Relaxed structures from a DFT study of interstitial H in amorphous Ga2O3

They can include metastable forms and reference structures, such as a clean host or a free molecule. Learned potentials proposed many of the starting structures, and made any amorphous part.

A periodic cell (Ga72HO108, charge +1), relaxed in HSE06:
181
Lattice="12.9124 0 0 0 12.9124 0 0 0 12.9124" pbc="T T T"
Ga 10.239 6.562 0.021
O 4.663 3.178 0.226
O 4.194 6.971 0.158
Ga 8.145 1.412 0.284
Ga 0.286 3.31 0.706
O 0.39 8.868 0.766
O 11.33 3.419 0.927
O 0.897 1.619 0.976
O 7.417 10.137 0.98
O 9.201 5.215 1.105
O 7.033 0.252 1.163
Ga 8.23 11.74 1.155
Ga 0.902 10.537 1.269
Ga 7.413 5.202 1.394
O 11.452 6.265 1.395
Ga 0.4 6.393 1.388
O 2.705 10.997 1.36
Ga 11.077 0.053 1.595
O 0.099 12.207 1.613
O 9.446 1.218 1.661
Ga 4.09 9.828 1.707
O 10.002 11.43 1.747
Ga 3.678 12.585 1.719
O 1.024 4.619 1.766
O 4.349 5.113 1.782
O 6.813 3.496 1.975
Ga 4.89 3.295 2.058
Ga 4.661 7.043 2.099
Ga 10.626 4.631 2.231
O 3.096 8.257 2.234
O 4.808 1.339 2.303
O 5.524 8.804 2.265
O 6.732 6.527 2.41
O 5.043 11.511 2.436
Ga 0.725 0.844 2.753
H 7.16 3.172 2.824
Ga 6.313 0.148 2.877
O 2.553 0.317 3.016
Ga 6.826 9.887 2.997
O 11.716 0.946 3.067
O 0.467 7.099 3.113
O 7.754 11.622 3.145
O 0.966 10.085 3.217
Ga 9.16 1.758 3.418
O 9.495 3.57 3.402
Ga 1.728 8.422 3.398
Ga 9.506 10.832 3.47
Ga 0.748 4.272 3.575
O 11.911 4.856 3.654
O 8.573 9.262 3.68
O 7.335 1.542 3.81
O 1.146 2.505 3.764
O 4.136 3.294 3.786
Ga 3.794 1.419 3.99
O 9.737 6.275 4.019
O 4.606 6.552 3.981
Ga 11.727 6.74 4.063
Ga 6.433 6.431 4.208
Ga 3.76 4.982 4.435
O 11.074 8.484 4.389
Ga 1.481 11.261 4.541
O 5.343 0.226 4.588
O 1.94 5.224 4.633
O 10.885 11.243 4.591
O 0.593 12.852 4.636
O 7.156 4.819 4.747
Ga 9.019 4.715 4.756
Ga 9.187 7.888 4.828
O 6.007 10.153 4.773
Ga 11.595 0.192 4.862
O 9.812 0.853 4.875
O 3.175 10.669 5.001
O 2.149 8.072 5.207
Ga 4.803 11.481 5.192
O 7.256 7.619 5.332
Ga 1.212 1.754 5.489
Ga 11.699 9.802 5.487
O 2.97 1.109 5.599
Ga 6.677 1.324 5.601
O 12.283 1.787 5.786
O 12.453 6.469 5.852
Ga 1.381 6.564 5.915
O 0.474 10.417 5.875
O 4.705 5.009 6.056
O 7.813 2.773 6.236
Ga 6.373 8.999 6.18
Ga 6.272 3.992 6.252
O 5.316 2.34 6.429
O 9.884 4.512 6.384
Ga 2.941 9.298 6.414
O 9.78 7.359 6.528
O 7.67 0.079 6.608
Ga 9.428 0.563 6.642
O 1.815 2.898 6.862
O 4.635 8.649 6.898
O 10.981 12.517 6.942
Ga 11.168 5.712 6.982
O 5.082 11.901 7.01
Ga 3.55 2.05 7.191
O 7.532 10.017 7.218
Ga 11.798 2.528 7.33
O 2.16 5.71 7.348
O 11.674 9.371 7.331
Ga 8.695 3.673 7.579
O 12.298 4.262 7.613
O 7.212 4.917 7.613
O 2.466 10.67 7.624
Ga 6.801 11.674 7.591
O 9.98 2.046 7.728
Ga 3.942 5.345 7.67
Ga 0.606 10.051 7.713
O 1.502 8.374 7.771
Ga 1.226 4.23 8.025
Ga 10.446 8.184 7.99
O 3.219 0.634 8.376
O 3.864 3.647 8.387
Ga 3.816 11.581 8.482
Ga 11.826 12.691 8.555
O 12.531 1.513 8.701
O 4.912 6.428 8.73
O 10.78 6.399 8.692
Ga 6.751 6.237 8.793
O 6.749 8.142 8.773
Ga 4.899 8.548 8.809
O 0.024 11.296 9.044
Ga 7.829 9.676 9.197
O 5.063 10.344 9.168
O 7.613 11.649 9.225
O 9.134 3.794 9.385
O 9.551 8.902 9.354
Ga 1.771 7.806 9.495
Ga 9.878 1.841 9.652
O 1.412 3.539 9.675
O 10.498 0.035 9.827
O 8.091 1.393 9.834
O 1.135 6.178 9.798
Ga 9.715 5.502 9.909
Ga 2.631 0.759 10.126
O 3.5 8.217 10.128
Ga 4.271 3.627 10.171
O 7.995 6.188 10.162
O 6.066 3.96 10.267
O 3.214 11.918 10.321
Ga 0.09 2.478 10.41
O 0.672 8.925 10.576
O 3.906 1.922 10.772
O 11.145 2.573 10.807
Ga 7.355 2.849 10.757
Ga 0.005 10.624 10.792
Ga 7.382 12.698 10.758
O 1.019 0.973 11.03
O 8.247 9.949 11.103
Ga 1.522 5.072 11.166
O 3.421 4.843 11.318
Ga 9.856 8.995 11.251
O 11.082 10.541 11.307
O 6.148 8.247 11.524
Ga 10.426 12.234 11.519
O 10.402 5.236 11.571
O 6.12 11.569 11.588
Ga 4.278 11.473 11.714
O 6.574 1.391 11.785
Ga 7.322 6.848 11.776
O 11.205 7.836 11.827
Ga 4.291 8.203 11.788
O 0.421 3.749 11.887
Ga 0.093 8.038 12.099
O 8.658 2.881 12.198
Ga 10.418 3.527 12.24
Ga 6.766 9.896 12.209
O 0.846 11.366 12.2
O 8.731 12.617 12.189
Ga 4.82 1.575 12.343
O 8.817 7.648 12.443
O 0.966 6.461 12.543
O 4.399 9.861 12.631
Ga 0.45 0.187 12.708
O 11.456 0.321 12.675
O 6.516 5.462 12.688
O 3.93 0.054 12.83
Ga 4.548 5.126 12.818

A periodic cell (Ga72HO108, charge +1), relaxed in r2SCAN:
181
Lattice="12.9124 0 0 0 12.9124 0 0 0 12.9124" pbc="T T T"
O 4.212 6.902 0.088
O 4.914 3.105 0.183
Ga 0.262 3.342 0.771
O 0.397 8.782 0.776
Ga 7.954 2.071 0.892
O 0.868 1.637 1.002
O 11.291 3.451 0.966
O 7.378 10.287 0.996
Ga 8.217 11.948 1.025
O 7.033 0.507 1.11
O 9.229 5.27 1.127
Ga 7.414 5.259 1.317
O 11.507 6.325 1.339
Ga 0.841 10.501 1.293
Ga 0.468 6.508 1.395
Ga 3.779 9.471 1.438
Ga 11.051 0.148 1.62
O 2.687 10.898 1.558
O 4.518 5.041 1.705
O 9.976 11.543 1.693
O 0.119 12.205 1.658
O 9.446 1.394 1.817
O 0.994 4.68 1.81
Ga 3.73 12.452 1.775
O 7.098 3.476 1.876
Ga 4.689 6.951 2.034
Ga 5.122 3.283 2.068
O 2.906 7.962 2.142
O 5.347 8.842 2.131
Ga 10.699 4.78 2.202
O 4.857 1.403 2.309
O 6.716 6.567 2.362
O 5.211 11.629 2.536
Ga 0.76 0.875 2.769
Ga 6.597 10.127 2.826
Ga 6.358 0.257 2.891
O 2.607 0.342 2.991
H 8.416 3.71 2.979
O 11.727 1.004 3.094
O 7.77 11.783 3.088
O 0.411 7.071 3.185
O 0.904 10.009 3.235
O 9.303 3.658 3.446
Ga 9.441 10.908 3.391
Ga 1.696 8.356 3.452
Ga 9.161 1.718 3.603
Ga 0.75 4.36 3.637
O 8.509 9.358 3.615
O 11.844 4.847 3.712
O 1.175 2.567 3.773
O 4.233 3.359 3.798
O 7.361 1.556 3.904
O 4.57 6.539 3.929
Ga 3.817 1.498 3.962
O 9.733 6.354 3.976
Ga 6.394 6.464 4.174
Ga 11.705 6.77 4.155
O 11.074 8.528 4.377
Ga 3.717 4.996 4.5
Ga 1.46 11.255 4.486
O 10.863 11.306 4.519
O 5.346 0.341 4.636
O 0.621 12.868 4.593
O 1.913 5.288 4.744
Ga 9.147 8.023 4.748
O 5.98 10.211 4.697
O 7.17 4.888 4.753
Ga 11.633 0.198 4.871
Ga 9.011 4.926 4.888
O 3.189 10.749 4.934
O 9.878 0.902 5.017
Ga 4.824 11.577 5.117
O 2.198 8.106 5.24
O 7.223 7.661 5.25
Ga 11.667 9.887 5.44
Ga 1.249 1.81 5.494
O 2.992 1.148 5.579
Ga 6.687 1.348 5.673
O 12.332 1.776 5.813
O 12.445 6.474 5.929
O 0.464 10.461 5.855
O 4.742 5.044 6.077
Ga 6.427 9.072 6.087
O 7.845 2.808 6.238
Ga 1.36 6.75 6.195
Ga 6.307 4.02 6.258
Ga 3.101 9.385 6.258
O 9.963 4.516 6.396
O 5.349 2.37 6.527
O 9.582 7.462 6.465
O 7.667 0.086 6.675
Ga 9.452 0.471 6.751
O 4.707 8.651 6.817
O 1.843 2.91 6.899
O 5.026 11.874 6.986
O 11.026 12.441 6.976
Ga 11.311 5.585 7.087
Ga 3.567 2.043 7.202
O 7.543 10.072 7.175
O 11.638 9.397 7.262
Ga 11.856 2.448 7.392
O 2.233 5.696 7.436
Ga 8.752 3.644 7.596
O 7.298 4.943 7.591
O 2.476 10.447 7.649
Ga 6.737 11.681 7.624
O 12.366 4.182 7.728
Ga 4.016 5.321 7.719
O 1.251 8.155 7.73
Ga 0.579 9.945 7.66
O 10.024 1.997 7.752
Ga 10.405 8.187 7.872
Ga 1.315 4.206 8.136
O 3.181 0.598 8.363
O 3.851 3.626 8.426
Ga 3.756 11.545 8.469
O 10.796 6.438 8.646
Ga 11.867 12.616 8.6
Ga 6.857 6.308 8.712
O 5.014 6.439 8.708
Ga 4.912 8.538 8.736
O 12.58 1.441 8.754
O 6.782 8.195 8.765
O 0.097 11.224 9.034
Ga 7.878 9.697 9.163
O 5.01 10.328 9.16
O 9.286 3.812 9.344
O 9.609 8.945 9.286
O 7.563 11.635 9.252
Ga 1.719 7.673 9.444
Ga 9.907 1.812 9.688
O 1.462 3.412 9.746
O 8.148 1.383 9.849
O 1.084 6.038 9.798
O 10.531 12.901 9.848
Ga 9.77 5.507 9.894
O 3.472 8.099 9.987
Ga 2.547 0.728 10.11
O 8.065 6.238 10.11
Ga 4.262 3.529 10.206
O 6.053 3.888 10.286
O 3.121 11.873 10.294
Ga 0.078 2.43 10.486
O 0.739 8.879 10.556
Ga 7.255 2.688 10.818
Ga 0.088 10.594 10.794
Ga 7.335 12.648 10.822
O 3.706 1.911 10.885
O 11.137 2.531 10.881
O 0.946 0.873 11.064
O 8.291 9.886 11.067
Ga 1.544 5.012 11.221
Ga 9.931 8.999 11.177
O 3.441 4.801 11.321
O 11.159 10.511 11.306
O 6.329 1.192 11.49
O 6.132 8.269 11.543
Ga 10.421 12.186 11.546
O 10.4 5.213 11.578
O 6.045 11.414 11.625
Ga 7.364 6.893 11.704
O 11.244 7.789 11.734
Ga 4.259 8.085 11.653
Ga 4.209 11.366 11.66
O 0.412 3.725 11.937
Ga 0.123 7.995 12.058
O 8.707 12.414 12.13
Ga 6.872 9.859 12.214
O 8.562 2.883 12.259
Ga 10.355 3.504 12.267
O 0.86 11.297 12.28
Ga 4.746 1.458 12.364
O 8.843 7.677 12.438
O 1.029 6.444 12.528
O 3.956 9.713 12.471
O 6.579 5.489 12.593
O 11.438 0.318 12.706
Ga 4.651 5.047 12.745
Ga 0.435 0.152 12.764
Ga 10.265 6.58 12.893
O 3.885 12.828 12.873

A periodic cell (Ga72HO108, charge +1), relaxed in HSE06:
181
Lattice="12.9124 0 0 0 12.9124 0 0 0 12.9124" pbc="T T T"
O 4.217 6.904 0.086
O 4.914 3.104 0.181
Ga 0.252 3.343 0.763
O 0.396 8.812 0.773
Ga 7.973 2.082 0.911
O 0.845 1.641 0.994
O 11.285 3.471 0.951
O 7.383 10.289 0.996
Ga 8.22 11.944 1.027
O 7.067 0.515 1.12
O 9.224 5.287 1.134
Ga 7.41 5.264 1.313
O 11.498 6.327 1.338
Ga 0.851 10.514 1.291
Ga 0.452 6.479 1.407
Ga 3.779 9.469 1.439
Ga 11.05 0.155 1.62
O 2.697 10.903 1.556
O 0.126 12.209 1.649
O 4.523 5.04 1.694
O 9.973 11.559 1.705
O 9.463 1.415 1.837
O 0.976 4.665 1.821
Ga 3.737 12.455 1.769
O 7.102 3.485 1.878
Ga 4.689 6.949 2.031
Ga 5.126 3.286 2.061
O 5.346 8.849 2.134
Ga 10.695 4.789 2.196
O 2.916 7.967 2.152
O 4.887 1.411 2.311
O 6.704 6.559 2.362
O 5.22 11.641 2.519
Ga 0.767 0.873 2.755
Ga 6.586 10.143 2.82
Ga 6.368 0.259 2.89
O 2.621 0.386 2.953
H 8.412 3.718 2.986
O 11.739 0.991 3.091
O 7.768 11.777 3.088
O 0.404 7.071 3.181
O 0.925 10.005 3.234
Ga 1.693 8.346 3.449
Ga 9.439 10.912 3.394
O 9.293 3.669 3.454
Ga 9.164 1.731 3.619
Ga 0.739 4.351 3.647
O 8.515 9.367 3.621
O 11.838 4.857 3.707
O 1.15 2.56 3.781
O 4.218 3.36 3.78
Ga 3.832 1.501 3.949
O 7.371 1.546 3.916
O 4.565 6.521 3.922
O 9.737 6.366 3.988
Ga 6.384 6.462 4.17
Ga 11.704 6.775 4.164
O 11.08 8.529 4.392
Ga 3.706 4.987 4.497
Ga 1.455 11.235 4.498
O 10.856 11.307 4.531
O 5.353 0.338 4.631
O 0.637 12.852 4.568
O 1.905 5.282 4.744
Ga 9.143 8.034 4.744
O 5.973 10.227 4.693
O 7.17 4.901 4.77
Ga 11.641 0.189 4.852
Ga 9.007 4.943 4.889
O 3.188 10.757 4.948
O 9.894 0.908 5.021
Ga 4.821 11.588 5.134
O 7.205 7.674 5.227
O 2.183 8.107 5.247
Ga 1.26 1.775 5.479
Ga 11.656 9.889 5.455
O 3.007 1.134 5.562
Ga 6.69 1.342 5.677
O 12.353 1.718 5.832
O 12.439 6.472 5.94
O 0.453 10.463 5.862
O 4.726 5.022 6.074
Ga 6.421 9.081 6.07
O 7.835 2.808 6.245
Ga 1.351 6.758 6.215
Ga 6.302 4.018 6.261
Ga 3.098 9.383 6.258
O 9.951 4.531 6.396
O 5.35 2.364 6.523
O 9.539 7.513 6.467
O 7.671 0.085 6.681
Ga 9.456 0.465 6.746
O 4.707 8.663 6.812
O 1.859 2.871 6.882
O 5.032 11.892 6.992
O 11.006 12.423 6.999
Ga 11.327 5.553 7.092
Ga 3.578 2.018 7.193
O 7.522 10.067 7.181
O 11.647 9.381 7.268
Ga 11.853 2.413 7.39
O 2.212 5.677 7.44
Ga 8.749 3.649 7.589
O 7.287 4.938 7.595
O 2.474 10.452 7.642
Ga 6.737 11.68 7.63
O 10.024 1.99 7.749
O 12.379 4.147 7.688
Ga 4.002 5.312 7.712
O 1.27 8.164 7.743
Ga 0.58 9.945 7.663
Ga 10.405 8.179 7.867
Ga 1.325 4.158 8.095
O 3.181 0.591 8.366
O 3.838 3.621 8.424
Ga 3.754 11.546 8.465
O 10.784 6.423 8.626
Ga 11.857 12.606 8.609
Ga 6.845 6.309 8.704
O 5.007 6.44 8.677
Ga 4.917 8.548 8.728
O 12.571 1.43 8.763
O 6.776 8.192 8.783
O 0.088 11.216 9.037
O 5.012 10.335 9.136
Ga 7.881 9.69 9.161
O 9.3 3.812 9.325
O 9.61 8.934 9.283
O 7.56 11.628 9.255
Ga 1.735 7.701 9.465
Ga 9.91 1.814 9.685
O 1.434 3.447 9.737
O 1.084 6.092 9.842
O 8.157 1.383 9.869
Ga 9.757 5.505 9.884
O 10.535 12.909 9.861
O 3.497 8.103 9.991
Ga 2.554 0.718 10.115
O 8.052 6.228 10.101
Ga 4.257 3.529 10.202
O 6.046 3.863 10.295
O 3.142 11.876 10.297
Ga 0.08 2.439 10.486
O 0.755 8.892 10.582
Ga 7.248 2.67 10.833
Ga 0.085 10.595 10.8
Ga 7.338 12.637 10.825
O 3.705 1.911 10.878
O 11.137 2.541 10.876
O 0.956 0.891 11.063
O 8.299 9.875 11.059
Ga 1.543 5.025 11.219
Ga 9.941 8.998 11.169
O 3.438 4.793 11.324
O 11.158 10.514 11.299
O 6.324 1.175 11.489
Ga 10.418 12.183 11.548
O 10.379 5.22 11.571
O 6.141 8.271 11.56
O 6.05 11.399 11.62
Ga 7.368 6.892 11.697
O 11.251 7.797 11.743
Ga 4.274 8.095 11.66
Ga 4.218 11.367 11.669
O 0.423 3.73 11.936
Ga 0.13 7.997 12.074
O 8.706 12.393 12.13
Ga 6.891 9.857 12.214
O 8.56 2.884 12.267
Ga 10.349 3.512 12.254
O 0.856 11.318 12.269
Ga 4.744 1.464 12.355
O 8.848 7.674 12.421
O 3.957 9.716 12.476
O 6.578 5.497 12.592
O 1.023 6.447 12.557
O 11.432 0.311 12.709
Ga 4.651 5.049 12.741
Ga 0.427 0.16 12.756
Ga 10.265 6.585 12.887
O 3.901 12.83 12.872

A periodic cell (Ga72HO108, charge +1), relaxed in r2SCAN:
181
Lattice="12.9124 0 0 0 12.9124 0 0 0 12.9124" pbc="T T T"
Ga 10.261 6.551 0.021
O 4.21 6.898 0.08
O 4.688 3.092 0.184
Ga 0.298 3.327 0.752
O 0.438 8.824 0.769
Ga 8.253 11.931 0.824
Ga 7.938 2.071 0.862
O 11.335 3.412 0.946
O 0.943 1.64 0.98
O 7.411 10.321 1.047
O 9.239 5.19 1.089
O 7.15 0.428 1.214
Ga 0.91 10.521 1.28
Ga 7.436 5.15 1.351
O 11.489 6.266 1.381
Ga 0.442 6.44 1.404
Ga 3.797 9.412 1.388
O 2.772 10.874 1.545
Ga 10.936 0.343 1.594
O 0.22 12.209 1.631
O 4.46 5.032 1.708
O 9.889 11.673 1.712
O 9.445 1.528 1.826
O 6.959 3.389 1.75
O 1.041 4.654 1.798
Ga 3.809 12.425 1.775
Ga 5.052 3.257 2.033
Ga 4.697 6.906 2.034
O 2.937 7.94 2.14
O 5.378 8.804 2.097
O 4.843 1.347 2.287
Ga 10.671 4.653 2.255
O 6.723 6.498 2.347
O 5.341 11.616 2.526
Ga 0.805 0.841 2.732
Ga 6.572 10.052 2.836
Ga 6.361 0.306 2.921
O 2.642 0.248 3.02
O 11.795 1.021 3.038
O 0.417 7.104 3.157
O 0.958 10.034 3.222
Ga 1.712 8.366 3.427
Ga 9.546 10.88 3.358
O 9.543 3.714 3.502
O 8.504 9.389 3.528
Ga 9.091 1.958 3.612
Ga 0.779 4.328 3.629
O 7.858 11.874 3.559
O 11.926 4.886 3.711
O 1.242 2.538 3.751
O 4.222 3.323 3.78
O 7.304 1.641 3.916
O 4.587 6.522 3.928
Ga 3.796 1.473 3.962
O 9.749 6.408 4.002
Ga 11.703 6.782 4.115
Ga 6.413 6.431 4.161
O 11.072 8.565 4.355
Ga 3.733 4.976 4.482
Ga 1.49 11.283 4.477
O 10.922 11.317 4.487
H 7.591 11.67 4.47
O 0.622 12.883 4.603
O 5.345 0.328 4.652
O 1.931 5.283 4.73
Ga 9.134 8.057 4.727
O 6.032 10.266 4.736
Ga 11.621 0.253 4.809
O 7.195 4.891 4.785
Ga 9.052 4.892 4.805
O 9.852 0.933 4.918
O 3.206 10.738 4.957
O 7.194 7.72 5.161
O 2.215 8.091 5.216
Ga 4.806 11.585 5.191
Ga 11.701 9.892 5.435
Ga 1.247 1.788 5.478
O 2.997 1.122 5.588
Ga 6.671 1.384 5.682
O 12.319 1.827 5.766
O 0.504 10.449 5.843
O 12.435 6.522 5.927
O 4.744 5.036 6.066
Ga 1.368 6.721 6.14
Ga 6.43 9.064 6.116
O 7.854 2.806 6.27
Ga 6.322 4.037 6.267
Ga 3.063 9.363 6.28
O 9.941 4.605 6.412
O 5.344 2.385 6.541
O 9.453 7.664 6.488
O 7.686 0.072 6.603
Ga 9.465 0.553 6.668
O 4.705 8.684 6.837
O 1.841 2.911 6.872
O 11.019 12.488 6.923
O 5.049 11.884 7.042
Ga 11.347 5.587 7.089
Ga 3.556 2.048 7.197
O 7.538 10.081 7.196
O 11.656 9.422 7.266
Ga 11.872 2.46 7.371
O 2.231 5.705 7.42
Ga 8.764 3.705 7.588
O 7.28 4.956 7.62
Ga 6.782 11.71 7.621
O 10.032 2.036 7.732
O 12.383 4.19 7.733
Ga 4.017 5.34 7.701
O 1.296 8.178 7.706
Ga 0.591 9.96 7.659
O 2.482 10.469 7.656
Ga 10.396 8.235 7.872
Ga 1.338 4.203 8.132
O 3.153 0.596 8.341
O 3.834 3.647 8.412
Ga 3.754 11.551 8.492
Ga 11.861 12.632 8.549
O 10.771 6.467 8.617
O 12.598 1.442 8.721
Ga 6.854 6.324 8.741
O 5.013 6.456 8.694
O 6.773 8.214 8.792
Ga 4.899 8.55 8.751
O 0.089 11.245 9.018
Ga 7.88 9.7 9.197
O 9.614 8.964 9.32
O 4.968 10.323 9.252
O 7.551 11.64 9.269
O 9.271 3.828 9.352
Ga 1.703 7.663 9.426
Ga 9.879 1.841 9.664
O 1.478 3.383 9.731
O 10.524 0.017 9.8
O 8.105 1.404 9.826
O 1.071 6.023 9.774
Ga 9.775 5.529 9.893
O 3.457 8.074 9.984
Ga 2.517 0.743 10.081
O 8.063 6.245 10.138
Ga 4.24 3.544 10.192
O 6.031 3.896 10.304
O 3.117 11.898 10.296
Ga 0.069 2.435 10.469
O 0.718 8.866 10.539
O 3.767 1.872 10.799
Ga 7.263 2.73 10.832
Ga 0.105 10.598 10.775
Ga 7.33 12.7 10.802
O 11.129 2.533 10.859
O 0.937 0.883 11.059
O 8.3 9.899 11.121
Ga 1.53 5.03 11.221
Ga 9.938 9 11.209
O 3.424 4.825 11.295
O 11.174 10.527 11.299
Ga 10.486 12.22 11.491
O 6.402 1.243 11.644
O 10.434 5.23 11.564
Ga 4.271 8.059 11.63
O 6.151 8.249 11.574
Ga 4.235 11.355 11.622
O 6.087 11.442 11.667
Ga 7.367 6.85 11.762
O 11.24 7.809 11.798
O 0.407 3.732 11.916
O 8.757 12.468 12.043
Ga 0.128 8.018 12.081
O 8.592 2.878 12.234
Ga 6.86 9.841 12.243
O 0.894 11.304 12.242
Ga 4.711 1.458 12.337
Ga 10.375 3.524 12.264
O 4.009 9.7 12.439
O 1.007 6.445 12.534
O 8.84 7.66 12.478
O 6.562 5.446 12.622
O 11.451 0.331 12.713
Ga 4.621 5.038 12.746
Ga 0.463 0.144 12.774
O 3.913 12.803 12.863

A periodic cell (Ga72HO108, charge +1), relaxed in HSE06:
181
Lattice="12.9124 0 0 0 12.9124 0 0 0 12.9124" pbc="T T T"
Ga 10.258 6.555 0.017
O 4.212 6.901 0.075
O 4.712 3.09 0.176
Ga 0.283 3.329 0.746
O 0.441 8.855 0.762
Ga 8.252 11.937 0.832
Ga 7.959 2.095 0.899
O 11.322 3.431 0.933
O 0.916 1.644 0.976
O 7.415 10.326 1.044
O 9.228 5.204 1.096
O 7.177 0.449 1.219
Ga 7.426 5.164 1.342
Ga 0.924 10.533 1.279
O 11.474 6.265 1.382
Ga 0.423 6.409 1.414
Ga 3.792 9.407 1.386
O 2.787 10.879 1.548
Ga 10.931 0.349 1.598
O 0.237 12.213 1.624
O 4.456 5.029 1.692
O 9.882 11.689 1.727
O 6.961 3.408 1.76
O 1.02 4.637 1.81
Ga 3.822 12.429 1.775
O 9.459 1.545 1.853
Ga 5.055 3.262 2.024
Ga 4.69 6.9 2.028
O 2.945 7.942 2.147
O 5.372 8.809 2.098
O 4.871 1.357 2.289
Ga 10.66 4.66 2.253
O 6.704 6.496 2.345
O 5.359 11.629 2.512
Ga 0.815 0.838 2.722
Ga 6.564 10.056 2.819
Ga 6.375 0.314 2.922
O 2.659 0.291 2.987
O 11.804 1.001 3.038
O 0.409 7.104 3.15
O 0.98 10.027 3.221
Ga 1.71 8.355 3.423
Ga 9.539 10.897 3.369
O 9.545 3.723 3.514
O 8.507 9.405 3.526
Ga 9.103 1.967 3.638
Ga 0.767 4.32 3.64
O 7.859 11.883 3.568
O 11.92 4.896 3.707
O 1.217 2.534 3.761
O 4.207 3.326 3.763
O 7.319 1.638 3.926
O 4.579 6.503 3.92
Ga 3.814 1.477 3.953
O 9.749 6.421 4.018
Ga 11.702 6.787 4.122
Ga 6.401 6.432 4.156
O 11.076 8.564 4.368
H 7.533 11.608 4.438
Ga 3.723 4.967 4.482
Ga 1.485 11.258 4.49
O 10.918 11.316 4.502
O 5.356 0.329 4.646
O 0.639 12.865 4.582
O 1.923 5.277 4.732
Ga 9.129 8.072 4.718
O 6.042 10.293 4.729
Ga 11.632 0.241 4.798
O 7.193 4.908 4.797
Ga 9.046 4.907 4.805
O 9.87 0.936 4.932
O 3.209 10.744 4.965
O 7.177 7.737 5.131
O 2.204 8.092 5.22
Ga 4.805 11.598 5.2
Ga 1.261 1.755 5.467
Ga 11.691 9.89 5.451
O 3.014 1.111 5.575
Ga 6.682 1.379 5.688
O 12.342 1.768 5.788
O 0.494 10.446 5.848
O 12.434 6.519 5.935
O 4.73 5.016 6.064
Ga 6.429 9.076 6.097
Ga 1.364 6.726 6.154
O 7.849 2.814 6.271
Ga 6.319 4.037 6.268
Ga 3.064 9.363 6.278
O 9.93 4.624 6.411
O 5.349 2.38 6.537
O 9.402 7.747 6.489
O 7.689 0.083 6.628
Ga 9.471 0.537 6.673
O 4.709 8.695 6.824
O 1.857 2.872 6.861
O 5.054 11.905 7.04
O 11.005 12.466 6.952
Ga 11.361 5.562 7.09
Ga 3.571 2.024 7.191
O 7.516 10.08 7.202
O 11.67 9.403 7.271
Ga 11.868 2.429 7.37
O 2.214 5.684 7.423
Ga 8.762 3.71 7.58
O 7.272 4.951 7.623
O 2.483 10.478 7.646
Ga 6.778 11.71 7.628
O 10.034 2.026 7.728
O 12.395 4.16 7.691
Ga 4.005 5.327 7.697
O 1.321 8.187 7.718
Ga 0.595 9.958 7.662
Ga 10.394 8.231 7.865
Ga 1.346 4.158 8.092
O 3.159 0.59 8.349
O 3.824 3.639 8.413
Ga 3.756 11.552 8.486
O 10.758 6.457 8.592
Ga 11.857 12.623 8.564
O 12.59 1.435 8.732
Ga 6.845 6.325 8.731
O 5.009 6.457 8.661
Ga 4.907 8.558 8.737
O 6.77 8.21 8.806
O 0.085 11.236 9.022
Ga 7.885 9.694 9.19
O 4.978 10.33 9.216
O 9.296 3.831 9.328
O 9.617 8.953 9.317
O 7.552 11.632 9.27
Ga 1.721 7.692 9.446
Ga 9.886 1.844 9.661
O 1.444 3.427 9.726
O 10.533 0.024 9.817
O 8.12 1.404 9.846
O 1.069 6.079 9.816
Ga 9.765 5.53 9.882
O 3.485 8.08 9.984
Ga 2.524 0.726 10.091
O 8.051 6.234 10.127
Ga 4.234 3.541 10.192
O 6.024 3.866 10.314
O 3.143 11.896 10.3
Ga 0.07 2.443 10.472
O 0.733 8.878 10.564
O 3.745 1.88 10.808
Ga 7.25 2.702 10.848
Ga 0.104 10.598 10.782
Ga 7.333 12.681 10.802
O 11.128 2.541 10.859
O 0.944 0.898 11.058
O 8.309 9.886 11.111
Ga 1.526 5.038 11.213
Ga 9.949 9 11.2
O 3.42 4.816 11.297
O 11.175 10.531 11.293
Ga 10.482 12.217 11.497
O 6.379 1.21 11.611
O 10.41 5.236 11.558
Ga 4.285 8.068 11.634
O 6.159 8.251 11.59
Ga 4.242 11.356 11.639
O 6.09 11.419 11.662
Ga 7.371 6.851 11.751
O 11.245 7.816 11.809
O 0.415 3.735 11.917
O 8.753 12.443 12.045
Ga 0.134 8.018 12.095
O 8.582 2.874 12.247
Ga 6.882 9.837 12.241
O 0.892 11.326 12.232
Ga 4.708 1.46 12.329
Ga 10.363 3.531 12.254
O 3.999 9.7 12.442
O 8.842 7.655 12.463
O 6.559 5.457 12.616
O 0.994 6.444 12.561
O 11.444 0.321 12.722
Ga 4.621 5.04 12.738
Ga 0.454 0.151 12.771
O 3.93 12.805 12.868
